Relaxed surfaces of Sc2PbS (R-3m)

Miller indices refer to the conventional cell with roughly a = 3.7 Å, c = 22.4 Å. A slab's termination, or an adsorbate's site, needn't be the most stable one. Unless it was free, the lattice is the bulk crystal's, which may come from another functional.

A (10-14) slab (6 Pb, 6 S and 12 Sc atoms), relaxed in r2SCAN:
24
Lattice="3.642 0 0 0 8.5435 0 0 0 29.0486" pbc="T T F"
Pb 1.821 3.478 7.259
S 1.821 7.766 7.599
Sc 0 1.093 7.819
Sc 0 5.914 7.791
Sc 1.821 7.908 10.23
S 0 1.147 10.333
Sc 1.821 2.97 10.469
Pb 0 5.445 10.634
Sc 0 1.022 12.874
S 1.821 2.77 13.047
Pb 1.821 7.052 13.258
Sc 0 4.493 13.453
Sc 1.821 2.498 15.596
Pb 0 8.483 15.791
S 0 4.221 16.001
Sc 1.821 5.969 16.175
Pb 1.821 1.546 18.414
Sc 0 4.021 18.579
S 1.821 5.844 18.716
Sc 0 7.627 18.819
Sc 1.821 5.898 21.229
Sc 1.821 1.077 21.257
S 0 7.769 21.449
Pb 0 3.513 21.79
